Relaxed structures: amorphous Si67La19Al14 oxynitride with 30% N

A learned potential made each cell by melting and quenching, and DFT then relaxed it at 0 K.

A cell of the glass, with its volume free (Al5La7N18O43Si26), relaxed in r2SCAN+rVV10:
99
Lattice="10.8497 0 0 0 10.8497 0 0 0 10.8497" pbc="T T T"
O 1.496 4.814 0.203
O 2.536 7.885 0.158
O 10.242 2.172 0.369
N 7.346 6.22 0.364
Si 5.992 5.181 0.622
Si 10.824 5.12 0.67
Al 4.268 7.686 0.694
O 7.565 0.39 0.811
O 4.473 5.885 0.846
Si 10.399 8.166 0.986
N 10.42 6.552 1.345
O 8.792 8.538 1.28
Si 7.674 7.366 1.599
N 1.751 2.284 1.712
O 6.127 8.093 1.657
Si 0.043 2.493 1.84
O 5.963 2.037 2.035
O 6.246 4.478 2.017
O 10.566 4.091 2.058
O 0.618 8.8 2.051
O 2.323 10.66 2.083
Si 6.812 0.702 2.17
La 2.898 4.453 2.324
N 3.799 8.415 2.596
Si 2.098 9.143 2.623
O 5.711 10.463 2.646
Si 1.641 1.068 2.914
N 10.696 1.203 2.977
O 7.936 6.712 3.05
Si 5.5 8.922 2.961
Si 5.943 3.282 3.075
O 7.976 0.919 3.223
O 2.065 6.606 3.238
O 4.416 3.351 3.612
O 4.589 5.968 3.715
La 10.603 6.169 3.834
Si 3.502 7.098 3.784
Si 9.359 0.784 4.005
O 1.722 9.262 4.2
O 6.207 8.432 4.312
N 6.931 3.464 4.39
O 1.774 4.081 4.395
N 2.26 1.258 4.473
Al 7.625 7.408 4.642
O 9.273 10.274 4.832
O 9.297 7.755 4.999
O 9.248 2.057 5.099
Si 2.302 2.828 5.223
Si 8.316 3.408 5.245
O 9.289 4.749 5.204
O 3.493 7.709 5.299
La 5.281 4.845 5.657
Si 2.198 8.643 5.655
Al 10.177 9.026 5.876
Si 1.624 0.566 5.958
O 3.668 3.133 6.147
O 7.254 6.404 6.096
N 0.881 7.682 6.125
O 0.253 10.646 6.238
N 2.692 10.086 6.429
N 1.378 2.215 6.559
Al 8.585 5.39 6.847
O 8.01 3.611 6.892
O 6.895 0.502 7.025
La 9.179 0.892 7.332
O 1.359 4.984 7.425
Si 0.675 6.542 7.393
O 9.975 6.17 7.546
O 4.696 6.053 7.614
O 9.621 9.056 7.565
Si 3.973 2.639 7.729
O 5.471 3.25 7.824
Si 1.247 3.34 7.878
O 4.949 9.619 7.912
Si 5.698 0.296 8.03
N 4.109 0.988 7.955
Si 3.382 10.269 7.952
La 6.206 7.61 8.176
O 7.668 5.318 8.626
O 1.521 7.225 8.69
N 10.843 2.649 8.768
N 2.743 3.196 8.772
Al 6.854 3.631 8.832
Si 9.462 9.015 9.188
N 2.336 9.978 9.234
La 3.348 5.6 9.376
O 8.649 7.547 9.45
N 8.745 10.499 9.416
O 6.138 0.524 9.577
N 8.093 2.369 9.551
Si 1.634 8.535 9.791
Si 9.647 3.036 9.894
Si 8.475 5.964 9.942
O 4.919 7.662 9.928
Si 7.686 0.728 10.098
La 1.801 1.399 10.226
O 5.784 4.254 10.174
N 9.635 4.729 10.314
N 10.836 8.772 10.268

A cell of the glass, with its volume free (Al6La7N19O43Si26), relaxed in r2SCAN+rVV10:
101
Lattice="10.838 0 0 0 10.838 0 0 0 10.838" pbc="T T T"
O 3.17 10.385 0.002
N 8.032 2.379 0.106
Si 6.095 4.928 0.203
O 1.269 8.451 0.35
O 10.091 3.903 0.399
Si 8.623 9.425 0.417
N 7.727 5.222 0.599
N 10.067 6.533 0.837
O 7.318 10.331 0.758
O 0.803 0.081 0.904
Si 8.527 3.729 0.918
Si 0.182 5.149 0.936
La 3.884 2.192 1.1
O 5.444 3.996 1.336
O 3.381 7.082 1.312
Si 5.013 7.249 1.295
N 5.147 8.945 1.345
Al 10.805 7.947 1.616
N 9.405 9.056 1.921
Al 6.345 10.073 2.221
O 2.713 0.854 2.646
O 0.215 2.021 2.582
O 8.781 3.54 2.568
N 0.412 4.672 2.583
N 5.786 6.597 2.612
La 3.075 9.289 2.609
O 5.427 0.694 2.681
O 1.23 7.318 2.729
O 8.303 0.246 3.301
Si 1.452 5.788 3.318
Si 1.364 1.196 3.428
Si 10.231 3.264 3.392
Si 8.665 9.461 3.41
N 7.029 8.997 3.64
La 6.748 4.823 3.673
O 2.856 5.107 3.663
O 4.48 2.952 3.83
Si 5.883 7.69 3.885
Si 5.36 1.592 4.062
O 0.994 10.562 4.125
O 8.777 6.025 4.189
O 4.526 8.625 4.203
O 6.888 2.245 4.266
Si 8.194 1.235 4.612
O 9.612 1.998 4.563
O 1.75 2.324 4.564
Al 3.015 3.598 4.563
O 9.678 9.218 4.682
O 0.785 6.085 4.839
O 10.354 4.044 4.908
Si 9.965 5.601 5.101
N 6.166 6.766 5.245
O 4.846 0.722 5.283
Si 0.233 9.713 5.349
O 1.051 8.349 5.758
N 7.839 0.452 6.028
La 5.933 9.749 5.986
O 2.789 3.995 6.244
Si 0.963 6.841 6.339
La 0.436 2.431 6.718
N 10.206 6.159 6.716
N 0.386 10.592 6.778
Si 5.971 6.606 6.87
N 2.496 6.549 7.1
O 8.006 4.581 7.176
Si 3.457 4.976 7.34
N 5.186 5.099 7.26
O 2.994 9.451 7.431
O 4.923 7.829 7.476
O 2.358 1.301 7.634
Si 1.875 10.648 7.625
Si 7.825 0.718 7.689
Si 8.761 5.942 7.7
N 7.438 7.091 7.702
Al 6.516 3.87 7.849
Si 3.322 7.878 7.839
O 9.54 8.632 8.023
N 6.902 2.07 8.225
O 9.405 0.973 8.254
N 7.177 10.007 8.323
Al 10.183 10.175 8.43
Si 8.006 8.498 8.565
O 0.56 3.456 8.757
O 3.099 4.403 8.818
O 1.113 10.261 9.14
O 9.2 5.818 9.246
O 3.184 7.781 9.433
O 6.123 3.932 9.675
Si 1.782 3.993 9.703
Si 6.717 2.272 9.922
La 5.316 9.841 10.028
O 9.606 10.192 10.208
N 8.056 8.046 10.307
O 5.468 1.359 10.44
La 10.479 1.664 10.563
O 2.031 2.726 10.703
N 1.497 5.368 10.7
O 5.405 6.374 10.75
Si 8.719 6.473 10.68
Si 1.618 10.026 10.733
Al 2.351 6.981 10.752

A cell of the glass, with its volume free (Al5La8N19O43Si26), relaxed in r2SCAN+rVV10:
101
Lattice="11.0262 0 0 0 11.0262 0 0 0 11.0262" pbc="T T T"
N 5.046 7.022 0.203
O 8.839 0.961 0.274
O 0.294 5.512 0.514
La 2.738 5.816 0.713
La 5.567 9.636 0.667
Si 0.057 3.96 0.92
O 7.441 5.906 1.015
O 2.866 10.555 1.044
O 6.312 2.486 1.079
Si 8.439 7.245 1.065
O 2.509 7.907 1.124
O 7.517 8.586 1.073
Al 2.161 1.828 1.22
O 4.92 4.587 1.238
Si 5.845 6.01 1.372
O 1.516 3.56 1.536
O 9.742 3.947 1.779
O 3.704 2.266 1.882
Si 5.108 3.08 1.965
Si 2.616 9.196 2.036
O 6.738 10.939 2.152
O 1.011 1.215 2.402
La 8.232 2.027 2.37
O 9.221 6.85 2.506
N 4.136 9.267 2.949
N 1.203 9.475 2.868
Al 9.118 5.11 3.009
N 5.658 6.291 3.06
O 2.589 5.636 3.151
N 7.622 4.258 3.406
Si 1.126 0 3.477
N 5.169 3.332 3.732
Si 6.768 10.645 3.723
Al 5.238 7.891 3.841
O 9.98 2.222 3.943
La 2.275 3.229 3.971
Si 6.187 4.847 3.99
La 10.744 8.05 3.96
Si 3.997 10.561 4.146
N 6.707 9.034 4.221
O 8.218 0.275 4.277
N 2.575 0.472 4.286
O 10.447 5.281 4.26
N 5.414 0.504 4.358
O 10.81 10.811 4.473
Si 2.717 6.232 4.651
Si 9.672 0.935 4.804
Si 5.353 2.098 5.05
N 1.727 7.557 5.144
N 4.173 7.078 5.277
O 3.822 9.695 5.539
O 2.456 4.916 5.594
N 6.088 5.046 5.75
O 8.905 8.296 5.713
Si 10.135 4.993 5.828
Si 7.357 8.945 5.778
O 1.112 1.932 5.929
O 3.92 2.179 5.865
Si 3.061 8.302 5.855
O 8.679 4.401 5.973
Al 2.595 1.017 6.079
N 6.776 2.273 6.103
Si 7.19 3.947 6.44
N 9.473 1.336 6.453
O 10.563 6.45 6.537
Al 5.385 6.506 6.63
O 10.992 3.933 6.731
N 6.275 8.091 6.761
Si 10.878 2.265 6.897
N 7.318 10.352 6.864
Si 7.783 1.026 6.99
Si 9.511 7.611 7.134
O 2.364 0.081 7.491
O 2.894 8.473 7.488
O 8.321 6.638 7.602
La 1.894 5.671 7.832
Si 6.135 9.41 7.794
O 4.834 10.355 7.939
O 7.372 4.167 8.079
O 9.987 8.74 8.101
Si 3.266 9.96 8.121
O 4.67 6.476 8.348
O 0.169 1.946 8.447
O 7.758 1.259 8.577
Si 8.13 5.52 8.745
O 1.917 3.882 9.288
O 6.118 8.67 9.335
O 0.771 6.669 9.397
N 9.478 5.039 9.564
O 6.905 6.11 9.595
Si 5.606 7.03 9.619
Si 1.099 2.536 9.659
O 3.083 9.867 9.717
La 8.267 2.733 10.153
La 9.474 9.848 10.161
Si 10.465 6.257 10.253
N 2.036 1.391 10.48
O 0.571 10.089 10.604
Si 2.014 10.723 10.622
O 10.883 2.938 10.711
N 9.572 7.52 10.898

A cell of the glass, with its volume free (Al6La8N18O44Si25), relaxed in r2SCAN+rVV10:
101
Lattice="10.9098 0 0 0 10.9098 0 0 0 10.9098" pbc="T T T"
N 8.779 9.162 0.094
Al 1.367 6.526 0.151
N 1.091 0.278 0.339
N 1.689 4.813 0.634
Al 1.495 9.358 0.745
La 7.733 2.181 0.79
O 2.51 7.82 0.751
O 0.36 2.617 0.875
O 6.659 4.401 0.906
N 4.344 5.815 0.903
O 10.883 7.185 1.02
Al 6.305 8.677 1.049
O 9.804 4.746 1.308
Si 0.126 1.099 1.524
Si 0.341 4.135 1.524
Si 8.697 9.977 1.557
Si 3.077 4.847 1.66
Si 3.714 7.197 1.708
N 9.472 0.541 1.753
N 3.7 3.322 1.789
O 7.204 7.298 1.788
O 4.783 8.339 1.871
N 6.975 10.187 1.928
O 5.247 1.36 2.285
O 0.933 9.088 2.438
Si 10.773 7.82 2.538
N 9.302 8.739 2.814
N 2.897 6.133 2.871
Si 5.965 0.057 3.024
N 0.842 1.216 3.044
Si 4.298 2.46 3.046
O 7.721 3.097 3.08
N 1.105 4.081 3.133
La 6.412 5.185 3.182
Si 7.972 7.738 3.218
O 4.57 10.355 3.579
Si 1.435 2.544 3.832
N 0.148 6.679 3.813
Si 1.561 5.637 3.914
N 8.334 6.248 3.858
O 3.074 2.227 4.135
O 5.389 3.091 4.126
O 6.821 8.507 4.102
O 6.833 0.799 4.25
Si 6.936 2.422 4.286
La 10.866 10.447 4.449
Si 9.696 5.956 4.78
Si 3.842 10.024 4.995
O 9.971 4.41 5.192
O 4.289 8.473 5.195
O 2.282 10.397 5.193
O 0.931 2.447 5.42
O 1.925 5.354 5.443
Si 5.89 8.104 5.369
O 7.377 3.218 5.629
O 5.967 6.578 5.803
Al 10.122 2.802 5.906
O 9.541 1.122 5.97
O 4.624 0.124 6.05
O 9.58 6.742 6.221
O 9.663 9.454 6.525
La 2.886 1.646 6.636
O 6.35 9.072 6.622
Si 6.744 2.973 7.134
Al 6.085 10.731 7.148
O 6.785 1.391 7.217
O 5.168 3.407 7.299
Si 9.698 7.978 7.29
Al 9.268 0.067 7.406
La 1.059 5.076 7.524
O 0.467 7.808 7.511
O 10.29 3.187 7.601
O 3.826 5.616 8.011
O 7.705 3.854 8.079
La 5.415 7.24 8.127
N 3.159 8.561 8.263
N 2.675 3.186 8.41
Si 4.098 4.093 8.383
O 7.844 10.469 8.406
O 4.855 10.724 8.507
O 10.503 0.343 8.631
N 8.639 7.885 8.607
Si 9.225 3.682 8.749
Si 1.591 8.058 8.678
O 2.207 0.306 8.751
Si 3.36 10.023 8.987
O 9.873 5.121 9.127
O 1.561 6.562 9.356
Si 8.004 9.202 9.508
Si 0.725 10.734 9.605
O 4.785 3.946 9.901
O 6.362 6.132 9.941
N 1.006 9.101 9.868
O 9.011 2.677 9.956
N 6.271 9.105 10.108
Si 5.466 10.61 10.119
O 5.976 1.123 10.529
O 3.845 10.311 10.577
La 2.719 2.31 10.659
La 8.758 6.38 10.749
Si 5.547 5.079 10.847
